Relaxed structures from a DFT study of As on Si's site at the coherent twin boundary on (111) in Si (Fd-3m)

They can include metastable forms, forms that only their symmetry keeps from distorting, and reference structures, such as a clean host or a free molecule. Many lattices were held, and may come from another functional. Learned potentials proposed many of the starting structures, and made any amorphous part.

A periodic cell with the fault and a point defect at one site (1 As and 287 Si atoms, charge +1), relaxed in r2SCAN:
288
Lattice="11.54 -6.6626 0 0 13.3252 0 0 0 37.7229" pbc="T T T"
Si 5.771 -3.332 2.336
Si 9.616 -3.33 2.333
Si 0 0 2.332
Si 3.848 0 2.333
Si 7.694 0 2.332
Si 1.924 3.333 2.333
Si 5.769 3.331 2.336
Si 9.616 3.33 2.333
Si 0 6.664 2.336
Si 3.847 6.663 2.332
Si 7.692 6.663 2.333
Si 1.924 9.993 2.333
Si 7.696 -4.443 3.12
Si 1.924 -1.11 3.112
Si 5.772 -1.11 3.117
Si 9.616 -1.109 3.117
Si 0 2.221 3.112
Si 3.845 2.22 3.12
Si 7.693 2.22 3.117
Si 1.924 5.554 3.117
Si 5.769 5.552 3.117
Si 9.616 5.552 3.112
Si 0 8.886 3.12
Si 3.848 8.883 3.117
Si 7.69 -4.439 5.478
Si 1.931 -1.115 5.467
Si 5.772 -1.11 5.471
Si 9.616 -1.109 5.471
Si 0 2.231 5.467
Si 3.851 2.223 5.478
Si 7.693 2.219 5.471
Si 9.609 5.548 5.467
Si 1.925 5.554 5.471
Si 5.769 5.552 5.471
Si 0 8.879 5.478
Si 3.848 8.882 5.471
Si 9.624 -5.556 6.243
Si 1.917 1.107 6.242
Si 0 11.113 6.243
Si 3.852 -2.224 6.256
Si 7.695 -2.218 6.26
Si 5.771 1.108 6.26
Si 9.614 1.111 6.26
Si 0 4.448 6.256
Si 3.846 4.444 6.26
Si 7.689 4.439 6.256
Si 1.926 7.773 6.26
Si 5.769 7.771 6.26
Si 9.562 -5.52 8.594
Si 3.854 -2.225 8.607
Si 7.691 -2.221 8.611
Si 1.978 1.142 8.594
Si 5.771 1.113 8.611
Si 9.618 1.108 8.611
Si 3.849 4.441 8.611
Si 7.686 4.437 8.607
Si 0 4.451 8.607
Si 1.922 7.771 8.611
Si 5.769 7.776 8.611
Si 0.001 11.042 8.594
Si 5.773 -3.333 9.412
Si 9.624 -3.313 9.419
As 0 0 9.405
Si 3.859 -0.014 9.418
Si 7.693 0 9.411
Si 1.917 3.349 9.419
Si 5.767 3.33 9.413
Si 9.598 3.329 9.418
Si 7.682 6.648 9.418
Si 0 6.666 9.413
Si 3.847 6.662 9.411
Si 1.943 9.991 9.419
Si 5.771 -3.331 11.785
Si 9.617 -3.321 11.789
Si 0.001 0 11.846
Si 3.856 -0.005 11.789
Si 7.694 0 11.784
Si 1.924 3.342 11.789
Si 5.77 3.331 11.785
Si 9.609 3.326 11.789
Si 0 6.664 11.785
Si 3.847 6.663 11.784
Si 7.685 6.658 11.789
Si 1.932 9.989 11.789
Si 9.6 -5.542 12.57
Si 3.85 -2.223 12.58
Si 7.69 -2.218 12.577
Si 1.942 1.121 12.571
Si 5.775 1.113 12.577
Si 9.617 1.106 12.577
Si 0 4.446 12.58
Si 3.851 4.445 12.577
Si 7.691 4.44 12.58
Si 1.923 7.769 12.577
Si 5.766 7.775 12.577
Si 0 11.085 12.571
Si 9.621 -5.554 14.93
Si 3.849 -2.222 14.932
Si 7.694 -2.22 14.93
Si 1.921 1.109 14.929
Si 5.771 1.11 14.93
Si 9.616 1.111 14.929
Si 0 4.444 14.932
Si 3.847 4.443 14.93
Si 7.692 4.441 14.932
Si 1.925 7.773 14.93
Si 5.77 7.772 14.93
Si 0 11.108 14.93
Si 7.694 -4.442 15.709
Si 1.926 -1.111 15.712
Si 5.771 -1.11 15.714
Si 9.616 -1.11 15.714
Si 0 2.223 15.713
Si 3.847 2.221 15.709
Si 7.694 2.221 15.714
Si 1.924 5.553 15.714
Si 5.77 5.552 15.714
Si 9.615 5.551 15.713
Si 0 8.884 15.709
Si 3.847 8.883 15.714
Si 7.695 -4.443 18.066
Si 1.923 -1.11 18.068
Si 5.771 -1.111 18.069
Si 9.617 -1.11 18.069
Si 0 2.221 18.068
Si 3.845 2.22 18.066
Si 7.693 2.221 18.069
Si 1.924 5.553 18.069
Si 5.769 5.552 18.069
Si 9.617 5.552 18.068
Si 0 8.885 18.066
Si 3.847 8.883 18.069
Si 5.771 -3.332 18.85
Si 9.617 -3.331 18.851
Si 0 0 18.852
Si 3.847 0 18.851
Si 7.693 0 18.853
Si 1.923 3.331 18.851
Si 5.769 3.331 18.85
Si 9.617 3.331 18.851
Si 0 6.664 18.85
Si 3.847 6.663 18.853
Si 7.693 6.663 18.851
Si 1.924 9.994 18.851
Si 5.77 -3.332 21.206
Si 9.616 -3.331 21.206
Si 0 0 21.207
Si 3.846 0 21.207
Si 7.693 0 21.208
Si 1.923 3.331 21.206
Si 5.769 3.331 21.206
Si 9.616 3.331 21.207
Si 0 6.663 21.206
Si 3.846 6.662 21.208
Si 7.693 6.662 21.206
Si 1.923 9.994 21.206
Si 9.616 -5.552 21.99
Si 3.847 -2.221 21.989
Si 7.693 -2.221 21.99
Si 1.923 1.11 21.99
Si 5.769 1.11 21.99
Si 9.616 1.11 21.99
Si -0.001 4.442 21.989
Si 3.846 4.441 21.99
Si 7.692 4.441 21.989
Si 1.923 7.773 21.99
Si 5.77 7.773 21.99
Si -0.001 11.104 21.99
Si 9.616 -5.552 24.345
Si 3.846 -2.221 24.344
Si 7.693 -2.221 24.345
Si 1.923 1.11 24.345
Si 5.769 1.11 24.345
Si 9.616 1.111 24.345
Si -0.001 4.442 24.344
Si 3.846 4.442 24.345
Si 7.693 4.442 24.344
Si 1.923 7.773 24.345
Si 5.77 7.773 24.345
Si -0.001 11.104 24.345
Si 7.693 -4.442 25.127
Si 1.923 -1.111 25.127
Si 5.769 -1.111 25.127
Si 9.616 -1.111 25.127
Si -0.001 2.221 25.127
Si 3.846 2.221 25.128
Si 7.693 2.221 25.127
Si 1.923 5.552 25.127
Si 5.769 5.552 25.127
Si 9.616 5.552 25.127
Si -0.001 8.883 25.128
Si 3.846 8.883 25.127
Si 7.693 -4.442 27.481
Si 1.923 -1.11 27.48
Si 5.769 -1.11 27.48
Si 9.616 -1.11 27.48
Si -0.001 2.221 27.48
Si 3.846 2.221 27.481
Si 7.693 2.221 27.48
Si 1.923 5.553 27.48
Si 5.769 5.552 27.48
Si 9.616 5.553 27.48
Si -0.001 8.884 27.481
Si 3.846 8.884 27.48
Si 5.769 -3.331 28.267
Si 9.616 -3.331 28.267
Si -0.001 0 28.267
Si 3.846 0 28.267
Si 7.693 0 28.266
Si 1.923 3.332 28.267
Si 5.769 3.331 28.267
Si 9.616 3.332 28.267
Si -0.001 6.663 28.267
Si 3.846 6.663 28.266
Si 7.693 6.663 28.267
Si 1.923 9.994 28.267
Si 5.769 -3.331 30.641
Si 9.616 -3.331 30.641
Si -0.001 0 30.642
Si 3.846 0 30.641
Si 7.692 0 30.64
Si 1.922 3.332 30.641
Si 5.769 3.331 30.641
Si 9.616 3.332 30.641
Si -0.001 6.663 30.641
Si 3.846 6.663 30.64
Si 7.693 6.663 30.641
Si 1.923 9.994 30.641
Si 7.693 -4.442 31.427
Si 1.923 -1.11 31.427
Si 5.769 -1.11 31.427
Si 9.616 -1.11 31.427
Si -0.001 2.221 31.427
Si 3.846 2.221 31.427
Si 7.693 2.221 31.427
Si 1.923 5.552 31.427
Si 5.769 5.552 31.427
Si 9.616 5.552 31.427
Si -0.001 8.884 31.427
Si 3.846 8.884 31.427
Si 7.693 -4.442 33.78
Si 1.923 -1.11 33.781
Si 5.769 -1.11 33.78
Si 9.616 -1.11 33.78
Si -0.001 2.221 33.781
Si 3.846 2.221 33.78
Si 7.693 2.221 33.78
Si 1.923 5.552 33.78
Si 5.769 5.552 33.78
Si 9.616 5.552 33.781
Si -0.001 8.884 33.78
Si 3.846 8.884 33.78
Si 9.616 -5.552 34.563
Si 3.847 -2.221 34.563
Si 7.693 -2.221 34.562
Si 1.923 1.111 34.563
Si 5.769 1.111 34.562
Si 9.616 1.111 34.562
Si -0.001 4.442 34.563
Si 3.846 4.442 34.562
Si 7.692 4.442 34.563
Si 1.923 7.773 34.562
Si 5.769 7.773 34.562
Si -0.001 11.104 34.562
Si 9.616 -5.552 36.918
Si 3.847 -2.221 36.919
Si 7.693 -2.221 36.917
Si 1.923 1.111 36.918
Si 5.77 1.111 36.917
Si 9.616 1.11 36.917
Si 0 4.443 36.919
Si 3.846 4.442 36.917
Si 7.692 4.441 36.919
Si 1.923 7.773 36.917
Si 5.769 7.773 36.917
Si 0 11.104 36.918
Si 5.771 -3.332 37.703
Si 9.616 -3.331 37.701
Si 0 0 37.699
Si 3.847 0 37.701
Si 7.693 0 37.7
Si 1.923 3.332 37.701
Si 5.769 3.331 37.703
Si 9.616 3.331 37.701
Si 0 6.664 37.703
Si 3.846 6.663 37.7
Si 7.693 6.663 37.701
Si 1.923 9.994 37.701

A periodic cell with the fault and a point defect at one site (1 As and 287 Si atoms, charge +1), relaxed in r2SCAN:
288
Lattice="11.54 -6.6626 0 0 13.3252 0 0 0 37.7229" pbc="T T T"
Si 5.77 -3.332 2.332
Si 9.616 -3.331 2.336
Si 3.849 -0.001 2.332
Si 7.694 0 2.332
Si 1.923 3.334 2.332
Si 5.771 3.332 2.336
Si 9.617 3.331 2.332
Si 0 6.664 2.332
Si 3.847 6.663 2.332
Si 7.692 6.663 2.332
Si 11.538 6.662 2.332
Si 1.923 9.994 2.336
Si 7.693 -4.442 3.118
Si 1.923 -1.106 3.114
Si 5.772 -1.111 3.115
Si 9.617 -1.109 3.117
Si 0.004 2.219 3.114
Si 3.843 2.219 3.114
Si 7.694 2.22 3.117
Si 1.923 5.554 3.115
Si 5.77 5.553 3.117
Si 9.615 5.552 3.115
Si -0.001 8.884 3.117
Si 3.848 8.884 3.117
Si 7.689 -4.44 5.472
Si 11.522 -4.431 5.474
Si 5.775 -1.113 5.469
Si 9.613 -1.108 5.472
Si 3.866 2.232 5.474
Si 7.698 2.223 5.472
Si 9.612 5.55 5.469
Si 1.924 5.557 5.469
Si 5.774 5.555 5.472
Si 0 8.879 5.472
Si 3.847 8.879 5.472
Si 1.923 12.194 5.474
Si 1.924 1.111 6.193
Si 3.855 -2.225 6.255
Si 7.695 -2.222 6.261
Si 5.778 1.105 6.255
Si 9.617 1.11 6.262
Si 7.692 4.441 6.261
Si 11.532 4.438 6.255
Si 0.001 4.451 6.255
Si 3.846 4.451 6.255
Si 1.924 7.775 6.261
Si 5.77 7.773 6.263
Si 9.609 7.768 6.255
Si 9.606 -5.538 8.605
Si 7.69 -2.219 8.612
Si 11.522 -2.219 8.605
As 1.923 1.11 8.613
Si 5.781 1.125 8.605
Si 9.617 1.11 8.615
Si 3.865 4.444 8.605
Si 7.696 4.443 8.612
Si 1.924 7.769 8.612
Si 5.77 7.773 8.615
Si 0.007 11.088 8.605
Si 3.84 11.087 8.605
Si 5.772 -3.33 9.414
Si 9.61 -3.327 9.417
Si 3.898 -0.029 9.428
Si 7.693 -0.002 9.414
Si 5.777 3.335 9.417
Si 9.615 3.333 9.414
Si 1.923 3.39 9.429
Si 11.49 6.634 9.429
Si 0.003 6.663 9.414
Si 3.845 6.663 9.414
Si 7.694 6.66 9.414
Si 1.924 9.986 9.417
Si 5.772 -3.332 11.787
Si 9.615 -3.33 11.788
Si 0 0 11.801
Si 3.848 0 11.8
Si 7.696 -0.001 11.787
Si 1.924 3.332 11.801
Si 5.773 3.332 11.788
Si 9.616 3.331 11.787
Si 0.001 6.664 11.787
Si 3.847 6.664 11.787
Si 7.692 6.662 11.787
Si 1.923 9.992 11.789
Si 9.611 -5.55 12.576
Si 7.693 -2.22 12.577
Si 11.535 -2.217 12.576
Si 1.924 1.11 12.577
Si 5.776 1.113 12.577
Si 9.617 1.111 12.576
Si 3.852 4.445 12.576
Si 7.695 4.442 12.577
Si 1.924 7.772 12.577
Si 5.77 7.773 12.576
Si 0 11.098 12.577
Si 3.847 11.098 12.576
Si 9.618 -5.553 14.93
Si 3.848 -2.22 14.93
Si 7.694 -2.221 14.93
Si 1.924 1.11 14.933
Si 5.771 1.109 14.931
Si 9.617 1.11 14.929
Si 0.002 4.442 14.93
Si 3.846 4.442 14.93
Si 7.693 4.441 14.93
Si 1.924 7.773 14.93
Si 5.771 7.773 14.929
Si 0 11.105 14.931
Si 7.694 -4.442 15.712
Si 1.924 -1.112 15.713
Si 5.771 -1.111 15.714
Si 9.617 -1.11 15.712
Si -0.001 2.222 15.713
Si 3.849 2.221 15.713
Si 7.694 2.221 15.712
Si 1.924 5.553 15.714
Si 5.77 5.552 15.712
Si 9.616 5.552 15.714
Si 0 8.883 15.712
Si 3.848 8.883 15.712
Si 7.694 -4.442 18.068
Si 1.924 -1.11 18.069
Si 5.77 -1.111 18.069
Si 9.617 -1.111 18.067
Si 0.001 2.22 18.069
Si 3.846 2.22 18.069
Si 7.693 2.22 18.068
Si 1.924 5.552 18.069
Si 5.77 5.552 18.067
Si 9.617 5.552 18.069
Si 0 8.884 18.068
Si 3.847 8.884 18.068
Si 5.771 -3.332 18.851
Si 9.617 -3.331 18.851
Si 0 0 18.852
Si 3.847 0 18.852
Si 7.694 0 18.851
Si 1.924 3.331 18.852
Si 5.77 3.331 18.851
Si 9.617 3.331 18.851
Si 0 6.663 18.851
Si 3.847 6.663 18.851
Si 7.693 6.662 18.851
Si 1.924 9.994 18.851
Si 5.77 -3.332 21.207
Si 9.617 -3.332 21.206
Si 0 0 21.207
Si 3.847 0 21.207
Si 7.693 0 21.206
Si 1.923 3.331 21.207
Si 5.77 3.331 21.206
Si 9.617 3.331 21.206
Si 0 6.663 21.206
Si 3.847 6.663 21.206
Si 7.693 6.662 21.206
Si 1.923 9.994 21.206
Si 9.616 -5.552 21.99
Si 3.847 -2.221 21.99
Si 7.693 -2.221 21.989
Si 1.923 1.11 21.99
Si 5.77 1.11 21.99
Si 9.616 1.11 21.99
Si 0 4.441 21.99
Si 3.847 4.442 21.99
Si 7.693 4.442 21.989
Si 1.923 7.773 21.99
Si 5.77 7.773 21.99
Si 0 11.104 21.99
Si 9.616 -5.552 24.345
Si 3.846 -2.221 24.345
Si 7.693 -2.221 24.345
Si 1.923 1.11 24.345
Si 5.77 1.111 24.345
Si 9.616 1.111 24.345
Si -0.001 4.442 24.345
Si 3.846 4.442 24.345
Si 7.693 4.442 24.345
Si 1.923 7.773 24.345
Si 5.77 7.773 24.345
Si 0 11.104 24.345
Si 7.693 -4.442 25.127
Si 1.923 -1.111 25.127
Si 5.769 -1.11 25.127
Si 9.616 -1.11 25.127
Si 0 2.221 25.127
Si 3.846 2.221 25.127
Si 7.693 2.221 25.127
Si 1.923 5.552 25.127
Si 5.77 5.552 25.127
Si 9.616 5.552 25.127
Si 0 8.883 25.127
Si 3.846 8.883 25.127
Si 7.693 -4.441 27.48
Si 1.923 -1.11 27.48
Si 5.77 -1.11 27.48
Si 9.616 -1.11 27.48
Si -0.001 2.221 27.48
Si 3.846 2.221 27.48
Si 7.693 2.221 27.48
Si 1.923 5.553 27.48
Si 5.77 5.553 27.48
Si 9.616 5.553 27.48
Si -0.001 8.884 27.48
Si 3.846 8.884 27.481
Si 5.769 -3.331 28.267
Si 9.616 -3.331 28.266
Si -0.001 0 28.267
Si 3.846 0 28.266
Si 7.693 0 28.267
Si 1.923 3.332 28.266
Si 5.769 3.332 28.267
Si 9.616 3.332 28.267
Si -0.001 6.663 28.267
Si 3.846 6.663 28.267
Si 7.693 6.663 28.267
Si 1.923 9.994 28.267
Si 5.769 -3.331 30.641
Si 9.616 -3.331 30.64
Si -0.001 0 30.641
Si 3.846 0 30.641
Si 7.692 0 30.64
Si 1.922 3.332 30.64
Si 5.769 3.332 30.641
Si 9.616 3.332 30.641
Si -0.001 6.663 30.641
Si 3.846 6.663 30.641
Si 7.693 6.663 30.641
Si 1.923 9.994 30.64
Si 7.693 -4.441 31.427
Si 1.923 -1.11 31.426
Si 5.769 -1.11 31.427
Si 9.616 -1.11 31.426
Si -0.001 2.221 31.426
Si 3.846 2.221 31.426
Si 7.693 2.221 31.427
Si 1.923 5.553 31.427
Si 5.769 5.553 31.427
Si 9.616 5.553 31.427
Si -0.001 8.884 31.427
Si 3.846 8.884 31.427
Si 7.693 -4.441 33.78
Si 1.923 -1.11 33.779
Si 5.769 -1.11 33.781
Si 9.616 -1.11 33.78
Si -0.001 2.221 33.779
Si 3.846 2.221 33.779
Si 7.693 2.221 33.78
Si 1.923 5.553 33.78
Si 5.77 5.552 33.78
Si 9.616 5.552 33.781
Si 0 8.884 33.78
Si 3.846 8.884 33.78
Si 9.616 -5.552 34.562
Si 3.846 -2.221 34.562
Si 7.693 -2.221 34.563
Si 1.923 1.111 34.561
Si 5.769 1.111 34.562
Si 9.616 1.111 34.562
Si -0.001 4.442 34.562
Si 3.846 4.442 34.562
Si 7.692 4.442 34.563
Si 1.923 7.774 34.563
Si 5.769 7.773 34.562
Si 0 11.104 34.562
Si 9.616 -5.552 36.917
Si 3.846 -2.221 36.918
Si 7.694 -2.221 36.919
Si 1.923 1.111 36.916
Si 5.77 1.111 36.917
Si 9.616 1.111 36.917
Si -0.001 4.442 36.917
Si 3.847 4.442 36.917
Si 7.692 4.441 36.919
Si 1.923 7.774 36.919
Si 5.77 7.773 36.917
Si 0 11.104 36.917
Si 5.77 -3.331 37.7
Si 9.618 -3.332 37.703
Si 0 0 37.699
Si 3.846 0 37.699
Si 7.694 0 37.7
Si 1.923 3.331 37.699
Si 5.768 3.331 37.703
Si 9.616 3.331 37.7
Si 0 6.663 37.7
Si 3.847 6.663 37.7
Si 7.693 6.663 37.7
Si 1.923 9.996 37.703

A periodic cell with the fault and a point defect at one site (1 As and 287 Si atoms, charge +1), relaxed in r2SCAN:
288
Lattice="11.54 -6.6626 0 0 13.3252 0 0 0 37.7229" pbc="T T T"
Si 9.613 -3.329 2.337
Si 3.855 -0.005 2.327
Si 7.695 0 2.332
Si 1.924 3.339 2.328
Si 5.774 3.333 2.337
Si 9.617 3.33 2.332
Si -0.001 6.663 2.332
Si 3.847 6.663 2.332
Si 7.692 6.663 2.332
Si 11.533 6.658 2.328
Si 1.923 9.989 2.337
Si 5.77 9.992 2.332
Si 1.924 -1.103 3.103
Si 5.776 -1.113 3.117
Si 9.618 -1.109 3.12
Si 0.006 2.217 3.103
Si 3.841 2.217 3.103
Si 7.695 2.219 3.12
Si 11.538 2.221 3.12
Si 9.612 5.55 3.117
Si 1.923 5.557 3.117
Si 5.769 5.554 3.12
Si 3.849 8.883 3.12
Si 7.692 8.882 3.12
Si 7.692 -4.439 5.474
Si 11.487 -4.412 5.456
Si 5.777 -1.115 5.47
Si 9.614 -1.111 5.473
Si 7.695 2.223 5.473
Si 3.9 2.251 5.456
Si 9.611 5.548 5.47
Si 1.924 5.559 5.47
Si 5.773 5.551 5.473
Si 0.002 8.881 5.473
Si 3.845 8.881 5.473
Si 1.924 12.153 5.456
Si 3.865 -2.225 6.276
Si 7.696 -2.222 6.27
As 1.924 1.11 6.268
Si 5.783 1.097 6.277
Si 9.617 1.11 6.27
Si 7.691 4.44 6.27
Si 11.523 4.438 6.276
Si 0.006 4.458 6.277
Si 3.841 4.458 6.277
Si 1.924 7.775 6.27
Si 5.77 7.773 6.27
Si 9.605 7.76 6.276
Si 9.609 -5.548 8.626
Si 7.692 -2.22 8.622
Si 11.532 -2.218 8.627
Si 5.778 1.115 8.626
Si 9.617 1.11 8.622
Si 3.855 4.445 8.627
Si 7.695 4.442 8.621
Si 1.923 7.77 8.621
Si 5.77 7.773 8.622
Si 0.001 11.095 8.626
Si 3.846 11.095 8.626
Si 1.923 1.109 8.686
Si 5.774 -3.333 9.415
Si 9.612 -3.329 9.416
Si 3.865 -0.011 9.411
Si 7.697 -0.002 9.414
Si 5.775 3.333 9.416
Si 9.613 3.329 9.414
Si 1.924 3.351 9.411
Si 0 6.666 9.415
Si 3.847 6.666 9.414
Si 7.69 6.66 9.414
Si 11.522 6.651 9.411
Si 1.923 9.988 9.416
Si 5.77 -3.332 11.788
Si 9.615 -3.331 11.789
Si 0.002 0 11.789
Si 3.845 0 11.789
Si 7.694 -0.001 11.788
Si 1.924 3.329 11.789
Si 5.772 3.331 11.789
Si 9.616 3.33 11.788
Si 0 6.662 11.788
Si 3.847 6.662 11.788
Si 7.693 6.662 11.788
Si 1.923 9.992 11.789
Si 9.616 -5.552 12.574
Si 7.692 -2.221 12.576
Si 1.923 1.11 12.577
Si 5.771 1.11 12.574
Si 9.617 1.109 12.575
Si -0.001 4.441 12.574
Si 3.848 4.441 12.573
Si 7.694 4.442 12.576
Si 1.923 7.771 12.576
Si 5.77 7.773 12.575
Si 0 11.102 12.574
Si 3.846 11.103 12.574
Si 9.617 -5.553 14.928
Si 3.847 -2.22 14.928
Si 7.693 -2.221 14.929
Si 1.923 1.11 14.931
Si 5.77 1.109 14.928
Si 9.617 1.11 14.928
Si 0.001 4.441 14.928
Si 3.846 4.441 14.928
Si 7.694 4.441 14.929
Si 1.924 7.772 14.929
Si 5.77 7.773 14.928
Si 0 11.105 14.928
Si 7.694 -4.442 15.711
Si 1.923 -1.112 15.711
Si 5.77 -1.111 15.712
Si 9.617 -1.111 15.71
Si -0.001 2.221 15.711
Si 3.847 2.221 15.711
Si 7.693 2.22 15.71
Si 1.923 5.552 15.711
Si 5.77 5.552 15.71
Si 9.617 5.552 15.712
Si 0 8.883 15.71
Si 3.847 8.883 15.71
Si 7.694 -4.442 18.066
Si 1.923 -1.111 18.067
Si 5.77 -1.111 18.067
Si 9.617 -1.111 18.066
Si 0 2.221 18.067
Si 3.847 2.221 18.067
Si 7.693 2.22 18.066
Si 1.923 5.552 18.067
Si 5.77 5.552 18.066
Si 9.617 5.552 18.067
Si 0 8.883 18.066
Si 3.847 8.884 18.066
Si 5.77 -3.332 18.85
Si 9.617 -3.332 18.85
Si 0 0 18.85
Si 3.847 0 18.85
Si 7.693 -0.001 18.849
Si 1.923 3.331 18.85
Si 5.77 3.331 18.85
Si 9.616 3.331 18.849
Si 0 6.662 18.849
Si 3.847 6.662 18.849
Si 7.693 6.662 18.849
Si 1.923 9.993 18.85
Si 5.77 -3.332 21.205
Si 9.616 -3.331 21.205
Si 0 0 21.205
Si 3.847 0 21.205
Si 7.693 0 21.205
Si 1.923 3.331 21.205
Si 5.77 3.331 21.205
Si 9.617 3.331 21.205
Si 0 6.663 21.205
Si 3.847 6.663 21.205
Si 7.693 6.662 21.205
Si 1.923 9.994 21.205
Si 9.616 -5.552 21.988
Si 3.846 -2.221 21.988
Si 7.693 -2.221 21.988
Si 1.923 1.11 21.988
Si 5.77 1.11 21.988
Si 9.616 1.11 21.988
Si 0 4.441 21.988
Si 3.846 4.442 21.988
Si 7.693 4.441 21.988
Si 1.923 7.773 21.988
Si 5.77 7.773 21.988
Si 0 11.104 21.988
Si 9.616 -5.552 24.343
Si 3.846 -2.221 24.343
Si 7.693 -2.221 24.343
Si 1.923 1.11 24.343
Si 5.77 1.11 24.343
Si 9.616 1.11 24.343
Si 0 4.442 24.343
Si 3.847 4.442 24.343
Si 7.693 4.442 24.343
Si 1.923 7.773 24.343
Si 5.77 7.773 24.343
Si 0 11.104 24.343
Si 7.693 -4.442 25.126
Si 1.923 -1.111 25.126
Si 5.77 -1.111 25.126
Si 9.616 -1.111 25.126
Si 0 2.221 25.126
Si 3.846 2.221 25.126
Si 7.693 2.221 25.126
Si 1.923 5.552 25.126
Si 5.77 5.552 25.126
Si 9.616 5.552 25.126
Si 0 8.883 25.126
Si 3.846 8.883 25.126
Si 7.693 -4.441 27.479
Si 1.923 -1.11 27.479
Si 5.77 -1.11 27.479
Si 9.616 -1.11 27.479
Si 0 2.221 27.479
Si 3.847 2.221 27.479
Si 7.693 2.221 27.479
Si 1.923 5.552 27.479
Si 5.77 5.552 27.479
Si 9.617 5.552 27.479
Si 0 8.883 27.479
Si 3.847 8.883 27.479
Si 5.77 -3.331 28.265
Si 9.616 -3.331 28.265
Si 0 0 28.266
Si 3.846 0 28.265
Si 7.693 0 28.265
Si 1.923 3.331 28.265
Si 5.77 3.331 28.265
Si 9.617 3.331 28.265
Si 0 6.662 28.265
Si 3.846 6.662 28.265
Si 7.693 6.663 28.265
Si 1.923 9.994 28.265
Si 5.769 -3.331 30.639
Si 9.616 -3.331 30.639
Si 0 0 30.64
Si 3.846 0 30.64
Si 7.693 0 30.639
Si 1.923 3.332 30.639
Si 5.77 3.332 30.639
Si 9.617 3.332 30.639
Si 0 6.662 30.639
Si 3.846 6.662 30.639
Si 7.693 6.663 30.639
Si 1.923 9.994 30.639
Si 7.693 -4.441 31.425
Si 1.923 -1.111 31.425
Si 5.77 -1.11 31.426
Si 9.616 -1.11 31.425
Si -0.001 2.221 31.425
Si 3.847 2.222 31.425
Si 7.693 2.221 31.425
Si 1.923 5.553 31.426
Si 5.77 5.552 31.425
Si 9.616 5.552 31.426
Si 0 8.883 31.425
Si 3.846 8.883 31.425
Si 7.693 -4.441 33.778
Si 1.923 -1.111 33.778
Si 5.77 -1.111 33.78
Si 9.616 -1.11 33.778
Si -0.001 2.221 33.778
Si 3.847 2.221 33.778
Si 7.693 2.221 33.778
Si 1.923 5.552 33.78
Si 5.77 5.552 33.778
Si 9.616 5.552 33.78
Si 0 8.883 33.778
Si 3.846 8.883 33.778
Si 9.616 -5.552 34.561
Si 3.846 -2.221 34.561
Si 7.694 -2.221 34.563
Si 1.923 1.111 34.559
Si 5.77 1.111 34.561
Si 9.616 1.111 34.561
Si -0.001 4.442 34.561
Si 3.847 4.442 34.561
Si 7.693 4.441 34.563
Si 1.923 7.774 34.563
Si 5.77 7.773 34.561
Si 0 11.104 34.561
Si 9.615 -5.552 36.916
Si 3.847 -2.222 36.916
Si 7.693 -2.221 36.918
Si 1.923 1.11 36.914
Si 5.771 1.11 36.916
Si 9.617 1.111 36.915
Si -0.001 4.442 36.916
Si 3.848 4.442 36.916
Si 7.693 4.441 36.918
Si 1.923 7.773 36.919
Si 5.77 7.773 36.915
Si 0 11.103 36.916
Si 5.77 -3.332 37.7
Si 9.618 -3.332 37.702
Si 0 0 37.695
Si 3.847 0 37.695
Si 7.695 0 37.7
Si 1.923 3.332 37.695
Si 5.769 3.33 37.702
Si 9.616 3.331 37.7
Si -0.001 6.663 37.7
Si 3.847 6.663 37.7
Si 7.692 6.663 37.7
Si 1.923 9.996 37.702
